Relaxed structures from a DFT study of Ni on Si's site at the 30° Shockley partial in Si (Fd-3m)

They can include metastable forms and reference structures, such as a clean host or a free molecule. Learned potentials proposed many of the starting structures, and made any amorphous part.

The defect in the perfect supercell (NiSi575, charge -1, net moment 1 μB), relaxed in r2SCAN:
576
Lattice="20.0042 -18.8602 0 20.0042 18.8602 0 0 0 15.3993" pbc="T T T"
Si 22.222 -15.723 0
Si 22.224 -13.366 0.003
Si 17.778 -12.582 0
Si 24.446 -12.577 0.007
Si 17.78 -10.223 0.002
Si 24.446 -10.221 0.011
Si 13.336 -9.435 -0.001
Si 20.002 -9.435 0.006
Si 26.665 -9.432 0.017
Si 13.336 -7.077 0
Si 20 -7.076 0.007
Si 26.608 -7.078 0.044
Si 15.558 -6.289 0.003
Si 22.222 -6.29 0.011
Si 8.891 -3.93 -0.001
Si 15.558 -3.931 0.004
Si 22.224 -3.932 0.007
Si 28.881 -3.936 0.016
Si 11.114 -3.143 0.001
Si 17.78 -3.145 0.005
Si 24.446 -3.147 0.007
Si 11.114 -0.784 0.003
Si 17.78 -0.787 0.004
Si 24.448 -0.79 0.004
Si 6.668 0 0.001
Si 13.336 0.003 0.004
Si 20.004 -0.002 0.004
Si 26.672 -0.005 0.001
Si 6.669 2.358 0.003
Si 13.336 2.362 0.005
Si 20.004 2.356 0.002
Si 26.671 2.352 -0.001
Si 8.89 3.147 0.006
Si 15.559 3.147 0.004
Si 22.227 3.141 0
Si 8.892 5.504 0.009
Si 15.558 5.504 0.003
Si 11.112 6.293 0.011
Si 17.782 6.287 -0.001
Si 11.117 8.648 0.014
Si 13.336 9.44 0.005
Si 28.802 -6.287 0.075
Si 32.225 -6.321 1.846
Si 18.888 -15.726 1.921
Si 18.89 -13.368 1.925
Si 25.56 -13.361 1.932
Si 14.446 -12.583 1.921
Si 21.112 -12.579 1.929
Si 14.447 -10.224 1.924
Si 21.113 -10.222 1.932
Si 27.782 -10.216 1.939
Si 10.004 -9.435 1.922
Si 16.669 -9.436 1.927
Si 23.334 -9.434 1.937
Si 10.005 -7.077 1.922
Si 16.668 -7.077 1.929
Si 12.226 -6.289 1.925
Si 18.89 -6.29 1.933
Si 32.214 -3.963 1.886
Si 5.558 -3.931 1.921
Si 12.225 -3.93 1.926
Si 18.89 -3.932 1.931
Si 25.553 -3.932 1.936
Si 34.437 -3.169 1.894
Si 7.78 -3.144 1.924
Si 14.447 -3.143 1.928
Si 21.113 -3.147 1.932
Si 27.776 -3.143 1.935
Si 1.106 -0.793 1.918
Si 7.78 -0.786 1.926
Si 14.446 -0.785 1.929
Si 21.114 -0.789 1.929
Si 27.78 -0.789 1.929
Si 34.444 -0.81 1.908
Si 3.33 -0.005 1.922
Si 10.002 0.002 1.928
Si 16.669 0 1.929
Si 23.337 -0.004 1.929
Si 30.012 -0.03 1.903
Si 36.666 -0.015 1.913
Si 30.009 2.333 1.913
Si 36.67 2.343 1.918
Si 3.332 2.353 1.925
Si 10.002 2.36 1.93
Si 16.669 2.358 1.929
Si 23.338 2.354 1.926
Si 5.555 3.142 1.929
Si 12.224 3.147 1.932
Si 18.892 3.142 1.927
Si 25.561 3.139 1.924
Si 32.229 3.127 1.914
Si 12.224 5.504 1.934
Si 18.892 5.5 1.924
Si 25.562 5.496 1.922
Si 32.229 5.487 1.919
Si 7.778 6.287 1.935
Si 14.447 6.287 1.93
Si 21.116 6.285 1.923
Si 27.785 6.28 1.92
Si 14.444 8.643 1.926
Si 21.116 8.642 1.92
Si 27.786 8.638 1.921
Si 10 9.432 1.939
Si 16.665 9.429 1.917
Si 23.34 9.427 1.92
Si 16.634 11.785 1.876
Si 23.341 11.785 1.918
Si 18.869 12.565 1.902
Si 25.564 12.571 1.921
Si 18.881 14.922 1.906
Si 21.106 15.709 1.914
Si 23.312 -7.076 1.95
Si 29.991 -7.071 1.951
Si 25.524 -6.289 1.963
Si 20.002 -16.509 3.847
Si 15.557 -13.369 3.847
Si 11.115 -10.224 3.846
Si 13.336 -9.435 3.849
Si 8.895 -6.289 3.846
Si 8.892 -3.931 3.849
Si 35.553 -3.939 3.825
Si 31.121 -3.164 3.823
Si 4.443 -3.146 3.844
Si 4.444 -0.788 3.847
Si 31.116 -0.805 3.836
Si 37.781 -0.796 3.839
Si 33.339 -0.016 3.835
Si 33.339 2.343 3.841
Si 26.672 2.353 3.85
Si 28.898 3.129 3.839
Si 35.561 3.133 3.843
Si 22.228 5.498 3.847
Si 28.897 5.489 3.843
Si 17.78 6.287 3.848
Si 24.451 6.283 3.846
Si 31.119 6.277 3.844
Si 17.779 8.645 3.842
Si 24.452 8.641 3.844
Si 20.003 9.428 3.843
Si 26.675 9.426 3.845
Si 13.319 11.786 3.812
Si 19.993 11.786 3.828
Si 26.679 11.784 3.843
Si 15.547 12.563 3.818
Si 22.22 12.57 3.837
Si 22.223 14.928 3.839
Si 17.773 15.707 3.834
Si 20 18.853 3.843
Si 22.225 -15.721 3.85
Si 22.226 -13.363 3.854
Si 17.779 -12.58 3.85
Si 24.449 -12.575 3.857
Si 17.78 -10.222 3.853
Si 24.45 -10.217 3.861
Si 20.002 -9.434 3.857
Si 26.672 -9.431 3.866
Si 13.336 -7.077 3.851
Si 19.994 -7.076 3.864
Si 26.669 -7.074 3.871
Si 15.558 -6.289 3.854
Si 22.212 -6.29 3.873
Si 28.894 -6.292 3.882
Si 15.557 -3.93 3.854
Si 22.223 -3.932 3.859
Si 28.893 -3.935 3.855
Si 11.114 -3.143 3.851
Si 17.779 -3.145 3.856
Si 24.446 -3.146 3.86
Si 11.113 -0.785 3.853
Si 17.779 -0.786 3.855
Si 24.448 -0.789 3.855
Si 6.667 -0.001 3.85
Si 13.336 0.002 3.855
Si 20.003 -0.002 3.854
Si 26.672 -0.003 3.854
Si 6.668 2.357 3.853
Si 13.335 2.36 3.857
Si 20.003 2.355 3.851
Si 8.89 3.145 3.856
Si 15.559 3.144 3.855
Si 22.227 3.14 3.85
Si 8.891 5.503 3.859
Si 15.557 5.501 3.854
Si 11.114 6.291 3.861
Si 11.111 8.648 3.864
Si 13.336 9.431 3.851
Si 16.665 11.787 5.748
Si 18.892 -15.722 5.772
Si 18.893 -13.364 5.775
Si 25.564 -13.358 5.782
Si 14.447 -12.58 5.772
Si 21.116 -12.576 5.779
Si 14.447 -10.222 5.774
Si 21.117 -10.218 5.782
Si 27.788 -10.212 5.791
Si 10.004 -9.436 5.771
Si 16.669 -9.434 5.778
Si 23.34 -9.432 5.787
Si 10.003 -7.077 5.772
Si 16.666 -7.076 5.781
Si 23.342 -7.074 5.791
Si 30.01 -7.069 5.808
Si 12.225 -6.289 5.775
Si 18.886 -6.289 5.787
Si 25.568 -6.29 5.8
Si 32.236 -6.293 5.765
Si 5.558 -3.931 5.769
Si 12.224 -3.93 5.777
Si 18.89 -3.931 5.781
Si 25.562 -3.932 5.783
Si 32.226 -3.937 5.758
Si 34.451 -3.154 5.757
Si 7.78 -3.143 5.773
Si 14.446 -3.142 5.779
Si 21.112 -3.146 5.783
Si 27.787 -3.15 5.783
Si 1.11 -0.789 5.768
Si 7.78 -0.785 5.775
Si 14.446 -0.784 5.781
Si 21.114 -0.788 5.779
Si 27.784 -0.792 5.777
Si 34.45 -0.796 5.762
Si 3.333 -0.002 5.772
Si 10.002 0.003 5.778
Si 16.669 0.001 5.78
Si 23.337 -0.003 5.779
Si 30.009 -0.012 5.764
Si 36.672 -0.008 5.765
Si 30.007 2.346 5.767
Si 36.673 2.35 5.769
Si 3.335 2.356 5.775
Si 10.003 2.361 5.782
Si 16.668 2.36 5.781
Si 23.338 2.355 5.775
Si 5.557 3.144 5.779
Si 12.225 3.15 5.783
Si 18.892 3.142 5.776
Si 25.561 3.141 5.774
Si 32.229 3.133 5.766
Si 12.224 5.508 5.787
Si 18.893 5.499 5.772
Si 25.562 5.497 5.772
Si 32.229 5.492 5.77
Si 7.782 6.29 5.786
Si 14.448 6.293 5.78
Si 21.116 6.285 5.771
Si 27.786 6.279 5.768
Si 21.117 8.642 5.767
Si 27.786 8.638 5.769
Si 14.445 8.651 5.781
Si 10.007 9.434 5.795
Si 16.67 9.43 5.769
Si 23.341 9.428 5.768
Si 23.346 11.785 5.757
Si 18.891 12.569 5.758
Si 25.567 12.571 5.764
Si 18.89 14.927 5.76
Si 21.114 15.713 5.765
Si 20.006 -16.505 7.697
Si 22.228 -15.717 7.701
Si 15.559 -13.366 7.697
Si 22.231 -13.359 7.704
Si 17.782 -12.578 7.7
Si 24.454 -12.571 7.708
Si 11.114 -10.223 7.697
Si 17.782 -10.22 7.703
Si 24.457 -10.213 7.712
Si 13.336 -9.435 7.699
Si 20.005 -9.433 7.707
Si 26.681 -9.426 7.72
Si 13.334 -7.077 7.701
Si 20.006 -7.075 7.709
Si 26.69 -7.068 7.727
Si 8.892 -6.289 7.697
Si 15.555 -6.289 7.705
Si 22.23 -6.29 7.715
Si 8.891 -3.93 7.699
Si 15.557 -3.931 7.704
Si 22.226 -3.932 7.707
Si 28.9 -3.932 7.71
Si 35.564 -3.933 7.684
Si 31.124 -3.151 7.689
Si 4.448 -3.143 7.694
Si 11.113 -3.142 7.702
Si 17.779 -3.145 7.705
Si 24.449 -3.148 7.707
Si 4.448 -0.785 7.697
Si 11.113 -0.783 7.704
Si 17.78 -0.787 7.704
Si 24.45 -0.79 7.703
Si 31.118 -0.794 7.691
Si 37.786 -0.79 7.691
Si 0 -0.003 7.694
Si 6.67 0.003 7.701
Si 13.335 0.007 7.706
Si 20.003 -0.001 7.704
Si 26.673 -0.005 7.701
Si 33.342 -0.008 7.69
Si 33.34 2.349 7.692
Si 6.671 2.361 7.704
Si 13.334 2.366 7.71
Si 20.003 2.357 7.701
Si 26.672 2.353 7.698
Si 22.227 3.142 7.7
Si 28.896 3.136 7.693
Si 35.563 3.137 7.694
Si 8.893 3.15 7.707
Si 15.557 3.152 7.706
Si 8.895 5.509 7.712
Si 15.556 5.512 7.708
Si 22.227 5.499 7.697
Si 28.895 5.494 7.694
Si 11.117 6.3 7.715
Si 17.783 6.286 7.697
Si 24.451 6.284 7.696
Si 31.118 6.279 7.695
Si 17.785 8.642 7.692
Si 24.451 8.642 7.694
Si 11.118 8.658 7.725
Si 13.343 9.441 7.713
Si 20.008 9.428 7.691
Si 26.675 9.426 7.694
Si 13.338 11.798 7.71
Si 20.028 11.786 7.671
Si 26.674 11.784 7.693
Si 15.567 12.57 7.679
Si 22.244 12.572 7.681
Si 22.231 14.93 7.689
Si 17.783 15.712 7.687
Si 28.92 -6.288 7.752
Si 18.893 -15.72 9.622
Si 18.895 -13.362 9.625
Si 25.569 -13.353 9.633
Si 14.447 -12.581 9.623
Si 21.118 -12.574 9.629
Si 14.447 -10.222 9.624
Si 21.12 -10.217 9.631
Si 27.799 -10.202 9.646
Si 16.669 -9.435 9.627
Si 23.343 -9.43 9.637
Si 10.002 -7.076 9.623
Si 16.668 -7.076 9.628
Si 23.348 -7.072 9.64
Si 12.223 -6.289 9.626
Si 18.89 -6.29 9.631
Si 5.558 -3.93 9.62
Si 12.224 -3.93 9.626
Si 18.891 -3.932 9.63
Si 25.562 -3.932 9.632
Si 32.23 -3.93 9.617
Si 34.456 -3.15 9.613
Si 7.781 -3.142 9.624
Si 14.446 -3.143 9.628
Si 21.114 -3.146 9.63
Si 27.784 -3.148 9.633
Si 1.115 -0.786 9.619
Si 7.782 -0.783 9.626
Si 14.446 -0.784 9.629
Si 21.115 -0.788 9.628
Si 27.783 -0.791 9.626
Si 34.453 -0.794 9.614
Si 3.337 0.002 9.623
Si 10.003 0.007 9.629
Si 16.669 0.001 9.629
Si 23.338 -0.003 9.627
Si 30.007 -0.009 9.617
Si 36.675 -0.005 9.617
Si 30.006 2.349 9.617
Si 3.338 2.36 9.626
Si 10.005 2.367 9.633
Si 16.669 2.359 9.628
Si 23.338 2.355 9.625
Si 36.675 2.352 9.619
Si 5.561 3.149 9.629
Si 18.893 3.143 9.626
Si 25.561 3.14 9.623
Si 32.229 3.133 9.619
Si 12.225 3.161 9.636
Si 12.226 5.524 9.645
Si 18.893 5.501 9.623
Si 25.561 5.497 9.621
Si 32.229 5.491 9.621
Si 7.787 6.299 9.639
Si 14.449 6.31 9.636
Si 21.117 6.286 9.622
Si 27.785 6.28 9.62
Si 21.118 8.643 9.618
Si 27.785 8.639 9.62
Si 16.68 9.43 9.616
Si 23.341 9.428 9.619
Si 30.007 9.425 9.622
Si 16.73 11.784 9.572
Si 23.343 11.786 9.615
Si 18.934 12.573 9.593
Si 25.564 12.572 9.619
Si 18.9 14.93 9.61
Si 21.12 15.717 9.615
Si 30.023 -9.409 9.657
Si 30.044 -7.052 9.693
Si 25.576 -6.288 9.652
Si 32.281 -6.282 9.681
Si 14.445 8.675 9.65
Si 20.007 -16.504 11.547
Si 15.558 -13.368 11.547
Si 17.78 -12.58 11.55
Si 11.114 -10.223 11.547
Si 13.336 -9.435 11.549
Si 8.892 -6.289 11.548
Si 8.891 -3.93 11.549
Si 35.58 -3.935 11.532
Si 31.123 -3.156 11.548
Si 4.447 -3.143 11.546
Si 4.449 -0.784 11.548
Si 31.116 -0.798 11.541
Si 37.79 -0.788 11.541
Si 0.003 0 11.544
Si 33.338 -0.015 11.541
Si 33.34 2.343 11.543
Si 26.672 2.352 11.548
Si 22.227 3.141 11.549
Si 28.896 3.134 11.545
Si 35.561 3.133 11.545
Si 22.227 5.499 11.547
Si 28.895 5.492 11.546
Si 17.783 6.288 11.548
Si 24.45 6.284 11.546
Si 31.118 6.279 11.546
Si 17.785 8.645 11.546
Si 24.451 8.642 11.545
Si 20.008 9.429 11.543
Si 26.674 9.426 11.545
Si 20.012 11.786 11.538
Si 26.674 11.785 11.545
Si 15.659 12.574 11.486
Si 22.233 12.572 11.542
Si 22.229 14.93 11.542
Si 17.789 15.719 11.536
Si 22.229 -15.715 11.551
Si 22.232 -13.358 11.554
Si 24.454 -12.568 11.558
Si 17.781 -10.221 11.552
Si 24.46 -10.21 11.562
Si 20.004 -9.434 11.555
Si 26.684 -9.419 11.572
Si 13.335 -7.077 11.55
Si 20.002 -7.076 11.555
Si 26.704 -7.063 11.581
Si 15.557 -6.289 11.553
Si 22.224 -6.29 11.558
Si 28.943 -6.281 11.64
Si 15.557 -3.931 11.553
Si 22.226 -3.932 11.556
Si 28.898 -3.93 11.556
Si 11.113 -3.143 11.551
Si 17.78 -3.145 11.554
Si 24.448 -3.147 11.556
Si 11.114 -0.784 11.553
Si 17.78 -0.786 11.553
Si 24.449 -0.79 11.552
Si 6.671 0.006 11.551
Si 13.336 0.004 11.554
Si 20.004 -0.002 11.553
Si 26.672 -0.005 11.551
Si 6.675 2.366 11.554
Si 13.336 2.363 11.556
Si 20.004 2.356 11.551
Si 15.559 3.148 11.553
Si 8.897 3.161 11.558
Si 8.904 5.523 11.564
Si 15.559 5.506 11.553
Si 11.124 6.335 11.572
Si 11.136 8.706 11.594
Si 13.358 9.518 11.581
Si 13.455 11.905 11.639
Ni 32.165 -6.394 13.352
Si 32.188 -4.149 13.398
Si 34.387 -3.221 13.438
Si 18.885 -15.73 13.472
Si 18.889 -13.37 13.475
Si 25.569 -13.351 13.482
Si 14.446 -12.582 13.472
Si 21.112 -12.58 13.478
Si 14.447 -10.223 13.474
Si 21.115 -10.221 13.48
Si 27.807 -10.188 13.495
Si 16.669 -9.435 13.476
Si 23.337 -9.433 13.484
Si 30.024 -9.348 13.518
Si 10.003 -7.076 13.473
Si 16.669 -7.077 13.477
Si 23.333 -7.074 13.483
Si 12.225 -6.289 13.475
Si 18.89 -6.29 13.48
Si 25.554 -6.289 13.49
Si 5.558 -3.93 13.471
Si 12.225 -3.93 13.476
Si 18.891 -3.932 13.479
Si 25.558 -3.932 13.482
Si 7.78 -3.143 13.473
Si 14.447 -3.143 13.478
Si 21.114 -3.146 13.48
Si 27.782 -3.15 13.482
Si 1.112 -0.788 13.469
Si 7.781 -0.784 13.475
Si 14.447 -0.785 13.478
Si 21.114 -0.789 13.478
Si 27.781 -0.794 13.476
Si 34.432 -0.844 13.457
Si 3.335 0 13.473
Si 10.003 0.004 13.477
Si 16.669 0.001 13.478
Si 23.338 -0.003 13.477
Si 30.008 -0.016 13.467
Si 36.655 -0.029 13.463
Si 30.006 2.343 13.47
Si 36.666 2.334 13.468
Si 3.337 2.359 13.475
Si 10.004 2.363 13.48
Si 16.669 2.359 13.478
Si 23.338 2.354 13.475
Si 18.893 3.143 13.476
Si 25.561 3.139 13.473
Si 32.228 3.131 13.467
Si 5.56 3.15 13.478
Si 12.225 3.153 13.481
Si 12.227 5.513 13.485
Si 18.893 5.5 13.473
Si 25.561 5.497 13.472
Si 32.229 5.49 13.47
Si 7.788 6.308 13.487
Si 14.451 6.296 13.477
Si 21.116 6.285 13.472
Si 27.785 6.28 13.471
Si 21.117 8.643 13.47
Si 27.785 8.639 13.47
Si 14.447 8.652 13.48
Si 16.673 9.432 13.469
Si 23.34 9.428 13.47
Si 30.007 9.425 13.472
Si 16.682 11.79 13.457
Si 23.341 11.786 13.468
Si 18.901 12.569 13.466
Si 25.563 12.571 13.47
Si 18.893 14.927 13.463
Si 21.115 15.714 13.467
Si 30.044 -6.963 13.648
Si 13.218 11.784 15.217
Si 31.127 -3.223 15.326
Si 15.478 12.54 15.342
Si 20 -16.513 15.396
Si 15.556 -13.373 15.396
Si 11.114 -10.223 15.396
Si 8.892 -6.289 15.397
Si 35.537 -3.962 15.361
Si 4.445 -3.145 15.396
Si 4.446 -0.787 15.397
Si 31.118 -0.846 15.374
Si 37.776 -0.805 15.387
Si 33.332 -0.033 15.379
Si 33.336 2.331 15.388
Si 28.896 3.133 15.394
Si 35.557 3.127 15.392
Si 22.227 5.498 15.397
Si 28.896 5.491 15.395
Si 24.45 6.283 15.397
Si 31.118 6.278 15.395
Si 17.782 8.644 15.394
Si 24.451 8.641 15.395
Si 20.005 9.428 15.395
Si 26.674 9.426 15.395
Si 20.009 11.786 15.391
Si 26.674 11.784 15.395
Si 22.23 12.571 15.394
Si 22.227 14.928 15.392
Si 17.758 15.697 15.381
Si 19.995 18.849 15.392
